Relaxed structures: P3121 GeO2(10-10) on Fd-3m ZnGa2O4(111)

2 cells of GeO2(10-10) on 2 of ZnGa2O4(111), with [0001] along [1-10]; the film is strained by +4.1% and +3.4% in the plane and −2.3% along its normal. The learned potential PET-MAD placed the film on the substrate, for up to three pairs of terminations. DFT then relaxed up to 6 Å on each side of the interface, with the rest of the substrate held and the rest of the film rigid, and the same atoms of each slab alone.

The strained slab of P3121 GeO2(10-10) alone (30 Ge and 60 O atoms), relaxed in r2SCAN+rVV10:
90
Lattice="-2.9424 5.0964 0 -8.8272 -5.0964 0 0 0 33.6" pbc="T T F"
O -6.449 -3.571 7.832
O -2.046 -1.021 7.832
O -7.779 -0.898 8.447
O -3.38 1.653 8.441
Ge -7.984 0.818 8.626
Ge -3.578 3.37 8.623
O -11.01 -0.688 8.778
O -6.59 1.859 8.789
O -9.201 -3.14 8.907
O -4.794 -0.594 8.91
Ge -7.671 -3.991 9.067
Ge -3.262 -1.437 9.074
Ge -8.884 -1.58 9.787
Ge -4.482 0.972 9.783
O -9.083 0.377 10.07
O -4.669 2.933 10.074
O -7.389 -2.59 10.463
O -2.98 -0.037 10.463
O -9.958 -1.826 11.222
O -5.548 0.721 11.223
O -4.742 -2.51 11.665
O -0.328 0.038 11.664
Ge -6.446 -2.822 11.949
Ge -2.033 -0.273 11.947
Ge -10.621 -0.653 12.351
Ge -6.207 1.896 12.351
O -9.513 0.672 12.633
O -5.099 3.22 12.633
O -7.205 -1.581 12.924
O -2.791 0.968 12.924
O -10.901 -1.442 13.89
O -6.487 1.107 13.89
Ge -6.583 -0.613 14.236
Ge -2.17 1.935 14.236
O -9.459 -3.935 14.579
O -5.045 -1.386 14.579
O -7.734 -0.675 15.549
O -3.32 1.873 15.549
O -6.934 -3.784 15.835
O -2.52 -1.236 15.835
Ge -8.634 -4.089 16.116
Ge -4.22 -1.541 16.116
Ge -8.414 0.622 16.52
Ge -4.001 3.17 16.52
O -7.306 1.946 16.802
O -2.893 4.494 16.802
O -9.412 -2.855 17.092
O -4.998 -0.306 17.092
O -8.694 -0.168 18.059
O -4.28 2.381 18.059
Ge -8.79 -1.887 18.404
Ge -4.377 0.661 18.404
O -7.252 -2.661 18.748
O -2.839 -0.112 18.748
O -9.941 -1.95 19.717
O -5.527 0.599 19.717
O -4.727 -2.51 20.004
O -0.314 0.038 20.004
Ge -6.427 -2.815 20.285
Ge -2.014 -0.266 20.285
Ge -10.621 -0.653 20.688
Ge -6.207 1.896 20.688
O -9.513 0.672 20.97
O -5.099 3.22 20.97
O -7.205 -1.581 21.26
O -2.791 0.968 21.26
O -10.914 -1.453 22.212
O -6.5 1.095 22.212
Ge -6.494 -0.618 22.538
Ge -2.08 1.93 22.538
O -9.29 -3.841 22.732
O -4.877 -1.293 22.732
O -7.41 -0.708 24.003
O -2.996 1.84 24.003
O -6.75 -3.735 24.08
O -2.336 -1.187 24.08
Ge -8.479 -3.911 24.268
Ge -4.066 -1.363 24.268
O -7.173 2.214 25.112
O -2.76 4.762 25.112
O -9.101 -2.563 25.237
O -4.687 -0.015 25.237
Ge -8.726 1.567 25.546
Ge -4.312 4.115 25.546
Ge -7.873 -1.346 25.557
Ge -3.46 1.202 25.557
O -6.623 -2.24 26.43
O -8.49 0.056 26.411
O -2.209 0.308 26.43
O -4.076 2.605 26.411

The interface (32 Ga, 30 Ge, 124 O and 16 Zn atoms), relaxed in r2SCAN+rVV10:
202
Lattice="-2.9424 5.0964 0 -8.8272 -5.0964 0 0 0 53.76" pbc="T T F"
Ga -5.886 3.393 7.151
Zn -5.973 -3.449 7.851
Zn -2.861 1.744 7.885
O -2.982 -0.127 7.995
O -7.248 2.604 8.012
O -4.54 2.577 8.004
O -10.18 -2.481 8.213
O -7.443 -2.467 8.17
O -8.798 -0.116 8.171
O -5.845 0.022 8.319
O -0.044 -0.025 8.303
Ga -7.383 -0.867 9.143
Ga -8.789 -3.37 9.162
Ga -10.254 -0.83 9.16
Ga -4.491 -0.826 9.347
Ga -5.906 1.618 9.347
Ga -4.317 4.302 9.376
O -2.935 -1.694 10.194
O -8.808 -1.688 10.3
O -7.503 -4.332 10.439
O -5.855 -1.556 10.476
O -7.217 0.804 10.478
O -4.504 0.796 10.454
O -1.366 0.766 10.479
O -2.961 3.531 10.48
Zn -5.932 -3.425 11.105
Zn -2.898 1.725 11.141
Ga -8.792 -5.076 11.682
Ga -5.921 -0.02 11.708
Zn -8.835 -1.703 12.229
Zn -2.934 -1.694 12.287
O -8.827 -3.553 12.958
O -10.433 -0.772 12.958
O -7.222 -0.772 12.958
O -4.548 -0.772 12.958
O -1.337 -0.772 12.958
O -5.885 1.544 12.958
O -5.885 -3.398 13.067
O -2.942 1.699 13.067
Ga -7.356 -4.247 14.104
Ga -5.885 -1.699 14.104
Ga -7.356 0.849 14.104
Ga -4.414 0.849 14.104
Ga -1.471 0.849 14.104
Ga -2.942 3.398 14.104
O -5.885 0 15.141
O 0 0 15.141
O -7.222 -2.626 15.251
O -4.548 -2.626 15.251
O -8.827 0.155 15.251
O -2.942 0.155 15.251
O -4.279 2.471 15.251
O -1.606 2.471 15.251
Zn -8.827 -1.699 15.906
Zn -2.942 -1.699 15.906
Ga -5.885 -3.398 16.506
Ga -2.942 1.699 16.506
Zn -5.885 0 17.107
Zn 0 0 17.107
O -7.222 -4.169 17.763
O -5.885 -1.854 17.763
O -7.49 0.927 17.763
O -4.279 0.927 17.763
O -1.605 0.927 17.763
O -2.942 3.243 17.763
O -8.827 -1.699 17.872
O -2.942 -1.699 17.872
Ga -7.356 -2.548 18.909
Ga -4.414 -2.548 18.909
Ga -8.827 0 18.909
Ga -2.942 0 18.909
Ga -4.414 2.548 18.909
Ga -1.471 2.548 18.909
O -5.885 -3.398 19.946
O -2.942 1.699 19.946
O -8.827 -3.243 20.055
O -10.164 -0.927 20.055
O -7.49 -0.927 20.055
O -4.279 -0.927 20.055
O -1.605 -0.927 20.055
O -5.885 1.854 20.055
Zn -8.816 -5.088 20.702
Zn -5.896 0 20.685
Ga -8.847 -1.688 21.293
Ga -5.868 3.38 21.31
Zn -8.821 1.684 21.902
Zn -2.936 1.688 21.933
O -10.134 -2.523 22.483
O -7.471 -2.463 22.476
O -2.899 -0.2 22.646
O -8.852 -0.143 22.58
O -7.204 2.615 22.622
O -4.601 2.57 22.571
O -11.711 -0.022 22.662
O -5.907 0.031 22.672
Ga -8.791 -3.407 23.588
Ga -4.444 -0.841 23.632
Ga -7.438 -0.881 23.678
Ga -5.874 1.648 23.736
Ga -4.288 4.182 23.717
Ga -10.303 -0.939 23.827
O -2.94 3.249 24.57
O -8.814 -1.768 24.673
O -5.953 -1.577 24.685
O -7.498 -4.248 24.887
O -1.178 0.637 24.882
O -4.486 0.657 24.93
O -5.859 3.317 24.915
O -7.215 0.757 24.987
Zn -2.717 1.67 25.545
Zn -5.891 -3.318 25.601
Ga -5.864 -0.189 26.028
Ge -8.721 -4.2 26.336
Ge -3.241 -1.815 26.665
O -11.221 -0.712 26.889
O -4.932 -1.629 26.962
O -1.24 1.91 26.998
O -7.301 -3.208 27.21
O -5.662 1.626 27.169
O -2.469 -0.52 27.55
O -7.082 -0.412 27.862
Ge -10.727 -1.728 28.226
Ge -7.555 -2.065 28.507
O -3.232 2.188 28.493
Ge -6.117 0.837 28.709
Ge -3.086 0.5 28.876
O -9.162 -1.831 29.079
O -4.733 0.062 29.374
O -11.282 -0.458 29.457
O -6.881 2.118 29.553
O -6.668 -2.313 30.009
O -2.23 0.174 30.327
Ge -5.247 -3.024 30.718
Ge -3.617 4.551 30.702
O -8.287 0.368 31.102
O -3.865 2.862 31.112
O -9.071 -4.619 32.056
O -4.657 -2.071 32.056
O -9.721 -1.769 32.343
O -5.307 0.779 32.343
Ge -8.607 -0.449 32.624
Ge -4.193 2.099 32.624
Ge -5.44 -0.833 33.027
Ge -1.026 1.715 33.027
O -7.141 -1.13 33.309
O -2.727 1.418 33.309
O -9.287 0.841 33.599
O -4.873 3.389 33.599
O -9.03 -3.533 34.566
O -4.617 -0.985 34.566
Ge -7.493 -4.31 34.912
Ge -3.079 -1.762 34.912
O -10.535 -0.932 35.255
O -6.121 1.616 35.255
O -6.864 -3.345 36.225
O -2.45 -0.796 36.225
O -7.514 -0.495 36.511
O -3.1 2.053 36.511
Ge -6.4 0.825 36.792
Ge -1.987 3.373 36.792
Ge -7.647 -2.107 37.195
Ge -3.233 0.441 37.195
O -9.348 -2.404 37.477
O -4.934 0.144 37.477
O -11.494 -0.433 37.768
O -7.08 2.115 37.768
O -6.824 -2.259 38.734
O -2.41 0.289 38.734
Ge -5.286 -3.036 39.08
Ge -0.872 -0.488 39.08
O -8.328 0.342 39.423
O -3.914 2.89 39.423
O -9.071 -4.619 40.393
O -4.657 -2.071 40.393
O -9.721 -1.769 40.679
O -5.307 0.779 40.679
Ge -8.607 -0.449 40.961
Ge -4.193 2.099 40.961
Ge -5.431 -0.817 41.344
Ge -1.018 1.732 41.344
O -7.124 -1.146 41.599
O -2.71 1.402 41.599
O -9.312 0.622 42.154
O -4.899 3.17 42.154
O -8.947 -3.383 42.828
O -4.533 -0.835 42.828
Ge -9.887 0.112 43.745
Ge -5.473 2.66 43.745
O -11.061 -1.158 43.801
O -6.648 1.39 43.801
Ge -8.634 -2.675 44.403
O -8.393 -0.845 44.426
Ge -4.221 -0.127 44.403
O -3.98 1.704 44.426
O -7.172 -3.569 44.743
O -2.759 -1.021 44.743
Ge -7.016 0.454 45.329
Ge -2.602 3.002 45.329
O -9.959 -3.073 45.438
O -5.546 -0.524 45.438
O -7.887 1.039 46.594
O -3.473 3.588 46.594

The strained slab of P3121 GeO2(10-10) alone (30 Ge and 60 O atoms), relaxed in r2SCAN+rVV10:
90
Lattice="-2.9424 5.0964 0 -8.8272 -5.0964 0 0 0 33.6" pbc="T T F"
O -5.235 -1.409 6.945
O -0.822 1.139 6.945
O -10.725 -1.155 6.965
O -6.31 1.393 6.964
Ge -6.071 -0.117 7.828
Ge -11.339 0.247 7.819
Ge -1.659 2.431 7.829
Ge -6.925 2.795 7.819
O -7.172 -3.631 8.138
O -2.758 -1.084 8.141
O -7.624 -0.763 8.262
O -3.21 1.786 8.265
Ge -7.791 -2.282 9.106
Ge -3.378 0.266 9.107
O -9.521 -2.454 9.295
O -5.108 0.093 9.296
O -7.398 2.158 9.371
O -2.983 4.71 9.372
O -6.983 -2.354 10.643
O -2.569 0.194 10.644
Ge -5.367 -3.032 10.838
Ge -0.953 -0.484 10.838
O -8.314 0.351 11.16
O -3.9 2.899 11.159
O -9.067 -4.62 12.117
O -4.654 -2.072 12.117
O -9.717 -1.77 12.403
O -5.304 0.778 12.403
Ge -8.603 -0.45 12.684
Ge -4.19 2.098 12.684
Ge -5.436 -0.834 13.088
Ge -1.023 1.714 13.088
O -7.137 -1.131 13.37
O -2.724 1.417 13.37
O -9.283 0.84 13.66
O -4.87 3.388 13.66
O -9.027 -3.534 14.627
O -4.613 -0.986 14.627
Ge -7.489 -4.311 14.973
Ge -3.075 -1.763 14.973
O -10.531 -0.933 15.316
O -6.117 1.615 15.316
O -6.86 -3.346 16.285
O -2.447 -0.798 16.285
O -7.51 -0.496 16.572
O -3.097 2.052 16.572
Ge -6.397 0.824 16.853
Ge -1.983 3.372 16.853
Ge -7.643 -2.108 17.256
Ge -3.23 0.44 17.256
O -9.344 -2.405 17.538
O -4.93 0.143 17.538
O -11.49 -0.434 17.828
O -7.077 2.114 17.828
O -6.82 -2.26 18.795
O -2.406 0.288 18.795
Ge -5.282 -3.037 19.141
Ge -0.869 -0.489 19.141
O -8.324 0.341 19.484
O -3.911 2.889 19.484
O -9.067 -4.62 20.454
O -4.654 -2.072 20.454
O -9.717 -1.77 20.74
O -5.304 0.778 20.74
Ge -8.603 -0.45 21.021
Ge -4.19 2.098 21.021
Ge -5.428 -0.818 21.405
Ge -1.014 1.73 21.405
O -7.12 -1.147 21.66
O -2.707 1.401 21.66
O -9.309 0.62 22.215
O -4.895 3.169 22.215
O -8.943 -3.384 22.889
O -4.529 -0.836 22.889
Ge -9.884 0.111 23.805
Ge -5.47 2.659 23.805
O -11.058 -1.159 23.862
O -6.644 1.389 23.862
Ge -8.63 -2.676 24.464
O -8.389 -0.846 24.487
Ge -4.217 -0.128 24.464
O -3.976 1.702 24.487
O -7.169 -3.57 24.804
O -2.755 -1.022 24.804
Ge -7.012 0.452 25.39
Ge -2.599 3.001 25.39
O -9.956 -3.074 25.499
O -5.542 -0.525 25.499
O -7.883 1.038 26.655
O -3.469 3.587 26.655
